Relaxed structures: InSb/In0.875Ga0.125Sb on In0.8125Ga0.1875Sb(001)

Each layer is strained to the substrate's lattice, and an alloy is one quasirandom cell.

Bulk In0.875Ga0.125Sb, strained in its (001) plane (In0.875Ga0.125Sb), relaxed in r2SCAN+rVV10:
{"group": "C2", "cell": {"a": 12.898, "b": 12.898, "c": 13.001, "beta": 90.0}, "sites": [["Ga", "4c", 0.1228, 0.625, 0.3773], ["In", "4c", 0.1229, 0.6248, 0.8729], ["In", "4c", 0.1246, 0.3772, 0.1266], ["In", "4c", 0.1249, 0.8732, 0.6228], ["In", "4c", 0.1252, 0.873, 0.1276], ["In", "4c", 0.1253, 0.3767, 0.6232], ["In", "4c", 0.1272, 0.1246, 0.3771], ["In", "4c", 0.1273, 0.1253, 0.8729], ["Sb", "2a", 0, 0.2512, 0], ["Sb", "2a", 0, 0.7501, 0], ["Sb", "2b", 0, 0.2498, 0.5], ["Sb", "2b", 0, 0.7402, 0.5], ["Sb", "4c", 0.0005, 0.9996, 0.2521], ["Sb", "4c", 0.0051, 0.5051, 0.2566], ["Sb", "4c", 0.2439, 0.7454, 0.2587], ["Sb", "4c", 0.2446, 0.505, 0.4937], ["Sb", "4c", 0.2494, 0.4994, 0.9978], ["Sb", "4c", 0.2499, 0.2501, 0.2499]]}

A superlattice of the two layers (3 Ga, 45 In and 48 Sb atoms), relaxed in r2SCAN:
96
Lattice="9.1203 0 0 0 9.1203 0 0 0 39.3374" pbc="T T T"
In 0.005 0.006 0.791
In 0.006 4.556 0.844
In 4.555 0.006 0.852
In 4.554 4.555 0.86
Sb 2.264 0.002 2.484
Sb 6.856 0.005 2.473
Sb 2.275 4.558 2.506
Sb 6.845 4.556 2.494
In 2.275 2.275 4.148
In 6.845 2.275 4.142
In 2.275 6.846 4.144
In 6.845 6.845 4.134
Sb 4.562 2.277 5.792
Sb 9.119 2.279 5.801
Sb 4.563 6.843 5.788
Sb 9.118 6.841 5.797
In 4.561 -0.001 7.446
In -0.001 4.561 7.449
In 4.561 4.561 7.445
In 9.119 9.119 7.448
Sb 2.28 0 9.096
Sb 6.84 0 9.097
Sb 2.279 4.56 9.101
Sb 6.841 4.56 9.102
In 2.277 2.276 10.751
In 6.844 2.276 10.751
In 2.277 6.844 10.751
In 6.844 6.844 10.751
Sb 0 2.267 12.412
Sb 4.561 2.276 12.395
Sb 4.56 6.844 12.394
Sb 0 6.854 12.411
In 4.561 -0.001 14.049
In -0.001 4.561 14.042
In 4.561 4.561 14.035
In -0.001 -0.001 14.094
Sb 2.305 -0.001 15.729
Sb 2.284 4.561 15.682
Sb 6.836 4.562 15.686
Sb 6.816 9.118 15.733
In 2.306 2.302 17.355
In 6.814 2.302 17.359
In 2.306 6.819 17.359
In 6.814 6.819 17.366
Sb 0.002 2.282 18.961
Sb 0.004 6.838 18.971
Sb 4.558 2.378 19.056
Sb 4.555 6.743 19.065
In 0.005 0.005 20.606
In 4.555 0.005 20.609
In 0.005 4.555 20.611
Ga 4.556 4.555 20.612
Sb 6.841 0.005 22.239
Sb 2.373 4.546 22.175
Sb 6.747 4.556 22.156
Sb 2.279 0.015 22.258
In 2.296 6.82 23.847
In 6.823 6.819 23.841
In 2.297 2.302 23.903
In 6.824 2.302 23.855
Sb 9.097 2.289 25.524
Sb 4.563 6.84 25.504
Sb 9.117 6.829 25.477
Sb 4.585 2.279 25.552
In 4.585 4.581 27.169
In 9.094 4.581 27.161
In 4.584 9.098 27.174
In 9.093 9.098 27.167
Sb 2.288 0 28.789
Sb 2.278 4.56 28.763
Sb 6.841 4.655 28.856
Sb 6.827 9.021 28.881
In 2.302 2.295 30.42
In 6.823 2.293 30.417
In 2.296 6.825 30.419
Ga 6.822 6.821 30.424
Sb 9.026 6.838 31.936
Sb 0.001 2.277 32.025
Sb 4.652 6.755 32.013
Sb 4.565 2.372 32.101
Ga 4.586 4.585 33.606
In 9.103 4.583 33.621
In 4.582 9.1 33.618
In 9.098 9.093 33.624
Sb 2.382 4.588 35.142
Sb 6.744 4.565 35.189
Sb 2.282 9.098 35.238
Sb 6.837 9.119 35.288
In 2.303 2.309 36.824
In 6.817 2.31 36.883
In 2.305 6.815 36.875
In 6.817 6.814 36.89
Sb 0.015 2.307 38.485
Sb 4.544 2.285 38.535
Sb 0.005 6.815 38.506
Sb 4.556 6.837 38.558
